Relaxed structures from a DFT study of interstitial O in C (Fd-3m)

They can include metastable forms, forms that only their symmetry keeps from distorting, and reference structures, such as a clean host or a free molecule. Many lattices were held, and may come from another functional. Learned potentials proposed many of the starting structures, and made any amorphous part.

A supercell with the defect (96 C and 1 O atoms), relaxed in r2SCAN:
97
Lattice="-7.1196 3.5598 3.5598 -7.1196 -5.3397 1.7799 0 1.7799 8.8994" pbc="T T T"
C -3.983 -2.217 1.296
C -2.225 -0.435 1.339
C -4.898 -3.144 2.207
C -3.118 -1.336 2.218
C -4.905 0.434 2.228
C -1.359 0.452 2.246
C -6.736 -4.896 2.292
C -7.601 -4.003 3.15
C -5.781 -2.234 3.103
C -7.564 -0.452 3.107
C -4.006 -0.452 3.111
C -5.804 1.297 3.136
C -2.243 1.338 3.124
C -10.281 -3.121 4.025
C -6.685 -3.115 4.008
C -8.464 -1.329 3.997
C -4.898 -1.343 3.997
C -6.688 0.425 4.01
C -3.124 0.44 4.009
C -8.425 2.264 4.006
C -4.928 2.135 4.092
C -7.57 -2.222 4.892
C -4 -2.224 4.881
C -5.785 -0.457 4.896
C -9.335 -0.426 4.868
C -2.218 -0.441 4.88
C -7.56 1.336 4.899
C -4.013 1.3 4.929
C -5.807 3.094 4.936
C -11.213 -2.374 5.027
C -8.465 -3.111 5.784
C -10.265 -1.355 5.794
C -6.678 -1.342 5.786
C -3.1 -1.323 5.754
C -8.455 0.443 5.781
C -4.89 0.438 5.788
C -1.333 0.45 5.779
C -6.686 2.218 5.809
C -3.117 2.227 5.787
C -3.99 -0.413 6.639
C -7.563 -3.999 6.673
C -9.348 -2.222 6.673
C -5.77 -2.225 6.674
C -11.13 -0.455 6.67
C -7.559 -0.448 6.672
C -9.343 1.332 6.667
C -5.778 1.328 6.682
C -2.216 1.354 6.666
C -7.571 3.115 6.684
C -4.87 -1.283 7.506
C -3.094 0.48 7.546
C -6.677 -3.116 7.578
C -12.024 -1.339 7.573
C -8.457 -1.336 7.561
C -10.237 0.441 7.555
C -6.664 0.437 7.563
C -8.453 2.223 7.56
C -4.891 2.23 7.566
C -6.677 4.009 7.568
C -9.337 -0.443 8.443
C -7.541 1.331 8.435
C -3.996 1.345 8.449
C -11.122 -2.221 8.456
C -7.565 -2.223 8.455
C -5.762 -0.456 8.456
C -12.907 -0.443 8.455
C -0.448 1.348 8.473
C -5.775 3.123 8.454
C -8.456 -3.104 9.348
C -10.236 -1.328 9.343
C -12.016 0.448 9.337
C -8.422 0.448 9.31
C -4.888 0.447 9.337
C -6.665 2.225 9.335
C -3.12 2.232 9.347
C -6.679 -1.357 9.353
C -9.349 -2.215 10.238
C -11.116 -0.42 10.225
C -7.56 -0.446 10.228
C -9.284 1.345 10.163
C -5.78 1.33 10.228
C -7.562 3.102 10.224
C -4.013 3.113 10.24
C -5.888 -2.273 10.317
C -10.159 0.499 11.009
C -12.014 -1.324 11.14
C -8.473 -1.326 11.135
C -6.674 0.438 11.117
C -8.429 2.235 11.097
C -6.712 3.967 11.136
C -10.898 1.568 11.772
C -12.964 -0.501 12.038
C -9.367 -0.415 12.009
C -9.257 3.204 11.986
O -11.248 0.887 12.775
C -10.103 2.374 12.821
C -12.258 0.211 13.131

A supercell with the defect (96 C and 1 O atoms), relaxed in HSE06:
97
Lattice="-7.1196 3.5598 3.5598 -7.1196 -5.3397 1.7799 0 1.7799 8.8994" pbc="T T T"
C -3.984 -2.218 1.297
C -2.225 -0.435 1.339
C -4.898 -3.143 2.207
C -3.118 -1.336 2.218
C -4.904 0.434 2.228
C -1.359 0.452 2.246
C -6.735 -4.897 2.292
C -7.601 -4.003 3.149
C -5.782 -2.234 3.103
C -7.565 -0.452 3.107
C -4.007 -0.451 3.111
C -5.803 1.298 3.136
C -2.243 1.338 3.124
C -10.28 -3.12 4.025
C -6.685 -3.115 4.008
C -8.464 -1.329 3.997
C -4.898 -1.343 3.997
C -6.688 0.425 4.01
C -3.124 0.44 4.009
C -8.425 2.263 4.007
C -4.928 2.135 4.092
C -7.57 -2.222 4.892
C -4 -2.224 4.882
C -5.785 -0.457 4.896
C -9.336 -0.426 4.868
C -2.218 -0.441 4.88
C -7.561 1.336 4.899
C -4.013 1.3 4.929
C -5.806 3.095 4.935
C -11.212 -2.372 5.026
C -8.464 -3.111 5.784
C -10.265 -1.355 5.792
C -6.678 -1.342 5.786
C -3.101 -1.324 5.754
C -8.455 0.443 5.781
C -4.891 0.438 5.788
C -1.333 0.449 5.779
C -6.686 2.217 5.809
C -3.117 2.227 5.786
C -3.99 -0.413 6.639
C -7.563 -3.999 6.673
C -9.348 -2.222 6.673
C -5.771 -2.225 6.674
C -11.13 -0.455 6.67
C -7.56 -0.448 6.672
C -9.344 1.332 6.667
C -5.778 1.328 6.682
C -2.216 1.354 6.666
C -7.571 3.115 6.684
C -4.871 -1.283 7.506
C -3.094 0.479 7.546
C -6.677 -3.116 7.577
C -12.023 -1.339 7.572
C -8.457 -1.336 7.561
C -10.237 0.441 7.555
C -6.664 0.437 7.563
C -8.453 2.223 7.56
C -4.891 2.23 7.566
C -6.677 4.009 7.568
C -9.337 -0.443 8.444
C -7.541 1.332 8.435
C -3.997 1.345 8.449
C -11.122 -2.221 8.456
C -7.566 -2.223 8.455
C -5.763 -0.455 8.456
C -12.907 -0.443 8.455
C -0.448 1.348 8.473
C -5.775 3.123 8.454
C -8.456 -3.105 9.348
C -10.236 -1.328 9.343
C -12.015 0.449 9.337
C -8.422 0.448 9.31
C -4.888 0.447 9.337
C -6.665 2.225 9.335
C -3.119 2.232 9.347
C -6.679 -1.356 9.353
C -9.349 -2.215 10.238
C -11.117 -0.42 10.225
C -7.561 -0.446 10.228
C -9.284 1.346 10.163
C -5.781 1.33 10.228
C -7.562 3.103 10.224
C -4.013 3.113 10.24
C -5.887 -2.272 10.317
C -10.158 0.498 11.01
C -12.014 -1.325 11.14
C -8.473 -1.326 11.135
C -6.674 0.438 11.117
C -8.429 2.235 11.098
C -6.712 3.967 11.136
C -10.897 1.568 11.773
C -12.964 -0.502 12.038
C -9.367 -0.415 12.009
C -9.257 3.204 11.986
O -11.247 0.885 12.774
C -10.104 2.372 12.822
C -12.257 0.211 13.132

A supercell with the defect (96 C and 1 O atoms), relaxed in PBEsol:
97
Lattice="-7.1196 3.5598 3.5598 -7.1196 -5.3397 1.7799 0 1.7799 8.8994" pbc="T T T"
C -3.984 -2.218 1.297
C -2.225 -0.435 1.339
C -4.897 -3.143 2.206
C -3.118 -1.336 2.219
C -4.905 0.434 2.228
C -1.359 0.452 2.247
C -6.735 -4.896 2.292
C -7.601 -4.002 3.15
C -5.781 -2.234 3.103
C -7.565 -0.452 3.107
C -4.007 -0.451 3.112
C -5.804 1.297 3.136
C -2.243 1.339 3.124
C -10.28 -3.12 4.025
C -6.685 -3.115 4.008
C -8.465 -1.329 3.997
C -4.899 -1.343 3.997
C -6.689 0.424 4.011
C -3.124 0.44 4.009
C -8.424 2.264 4.008
C -4.93 2.134 4.093
C -7.57 -2.222 4.891
C -4 -2.224 4.882
C -5.785 -0.457 4.896
C -9.336 -0.426 4.869
C -2.217 -0.441 4.88
C -7.561 1.336 4.899
C -4.012 1.299 4.93
C -5.806 3.095 4.935
C -11.21 -2.375 5.028
C -8.465 -3.111 5.784
C -10.264 -1.355 5.793
C -6.679 -1.342 5.786
C -3.101 -1.324 5.754
C -8.455 0.443 5.782
C -4.891 0.438 5.789
C -1.333 0.45 5.778
C -6.686 2.217 5.809
C -3.117 2.226 5.786
C -3.989 -0.414 6.64
C -7.563 -3.999 6.672
C -9.348 -2.222 6.673
C -5.772 -2.225 6.674
C -11.13 -0.455 6.67
C -7.559 -0.448 6.672
C -9.344 1.332 6.667
C -5.778 1.328 6.682
C -2.215 1.354 6.665
C -7.571 3.115 6.684
C -4.874 -1.284 7.506
C -3.094 0.479 7.546
C -6.677 -3.116 7.576
C -12.023 -1.339 7.572
C -8.456 -1.336 7.561
C -10.238 0.441 7.555
C -6.664 0.437 7.563
C -8.453 2.223 7.56
C -4.891 2.23 7.566
C -6.677 4.009 7.568
C -9.337 -0.443 8.443
C -7.541 1.332 8.434
C -3.996 1.345 8.449
C -11.122 -2.221 8.455
C -7.565 -2.223 8.454
C -5.764 -0.456 8.456
C -12.907 -0.443 8.455
C -0.446 1.349 8.472
C -5.775 3.123 8.453
C -8.455 -3.104 9.348
C -10.236 -1.329 9.342
C -12.016 0.448 9.337
C -8.422 0.448 9.309
C -4.888 0.447 9.337
C -6.665 2.226 9.335
C -3.12 2.232 9.347
C -6.679 -1.355 9.353
C -9.348 -2.215 10.238
C -11.117 -0.421 10.224
C -7.561 -0.446 10.228
C -9.284 1.346 10.162
C -5.781 1.33 10.228
C -7.562 3.103 10.223
C -4.013 3.113 10.24
C -5.888 -2.269 10.317
C -10.159 0.496 11.008
C -12.013 -1.324 11.139
C -8.473 -1.326 11.135
C -6.674 0.438 11.117
C -8.429 2.234 11.098
C -6.712 3.967 11.136
C -10.897 1.57 11.769
C -12.963 -0.501 12.034
C -9.368 -0.415 12.009
C -9.255 3.205 11.984
O -11.238 0.886 12.783
C -10.103 2.375 12.824
C -12.26 0.209 13.132

A supercell with the defect (96 C and 1 O atoms), relaxed in RPBE:
97
Lattice="-7.1196 3.5598 3.5598 -7.1196 -5.3397 1.7799 0 1.7799 8.8994" pbc="T T T"
C -3.984 -2.217 1.298
C -2.225 -0.435 1.339
C -4.898 -3.142 2.207
C -3.118 -1.336 2.219
C -4.905 0.434 2.228
C -1.359 0.452 2.247
C -6.735 -4.896 2.293
C -7.601 -4.002 3.15
C -5.781 -2.234 3.103
C -7.565 -0.452 3.107
C -4.007 -0.451 3.112
C -5.804 1.297 3.136
C -2.243 1.338 3.124
C -10.28 -3.121 4.025
C -6.685 -3.115 4.008
C -8.465 -1.329 3.997
C -4.899 -1.343 3.997
C -6.689 0.424 4.011
C -3.124 0.44 4.009
C -8.425 2.264 4.008
C -4.93 2.134 4.093
C -7.57 -2.222 4.892
C -4.001 -2.224 4.882
C -5.785 -0.457 4.896
C -9.335 -0.426 4.87
C -2.217 -0.441 4.88
C -7.561 1.336 4.9
C -4.012 1.3 4.93
C -5.806 3.095 4.936
C -11.21 -2.375 5.028
C -8.464 -3.111 5.784
C -10.263 -1.355 5.794
C -6.679 -1.342 5.786
C -3.101 -1.324 5.754
C -8.454 0.443 5.782
C -4.891 0.438 5.789
C -1.333 0.45 5.778
C -6.686 2.217 5.809
C -3.117 2.226 5.786
C -3.989 -0.413 6.639
C -7.563 -3.999 6.672
C -9.348 -2.222 6.673
C -5.772 -2.225 6.674
C -11.129 -0.455 6.67
C -7.559 -0.448 6.672
C -9.344 1.332 6.667
C -5.778 1.328 6.682
C -2.215 1.354 6.665
C -7.571 3.115 6.684
C -4.874 -1.284 7.506
C -3.094 0.479 7.546
C -6.677 -3.116 7.576
C -12.023 -1.339 7.572
C -8.456 -1.336 7.561
C -10.237 0.441 7.555
C -6.664 0.437 7.563
C -8.453 2.223 7.56
C -4.891 2.23 7.566
C -6.677 4.009 7.568
C -9.337 -0.443 8.443
C -7.541 1.332 8.434
C -3.996 1.345 8.449
C -11.122 -2.221 8.455
C -7.565 -2.222 8.454
C -5.764 -0.456 8.456
C -12.907 -0.443 8.455
C -0.447 1.349 8.473
C -5.775 3.123 8.453
C -8.455 -3.104 9.348
C -10.236 -1.329 9.342
C -12.016 0.448 9.337
C -8.422 0.447 9.309
C -4.888 0.447 9.337
C -6.665 2.225 9.335
C -3.12 2.232 9.347
C -6.679 -1.355 9.353
C -9.348 -2.215 10.238
C -11.117 -0.422 10.224
C -7.561 -0.446 10.228
C -9.284 1.346 10.162
C -5.781 1.33 10.228
C -7.562 3.102 10.222
C -4.013 3.113 10.24
C -5.888 -2.269 10.316
C -10.159 0.496 11.008
C -12.013 -1.325 11.138
C -8.473 -1.326 11.135
C -6.674 0.438 11.117
C -8.429 2.234 11.098
C -6.712 3.967 11.136
C -10.897 1.571 11.768
C -12.964 -0.501 12.034
C -9.368 -0.416 12.009
C -9.256 3.205 11.985
O -11.239 0.886 12.783
C -10.103 2.375 12.825
C -12.262 0.208 13.132
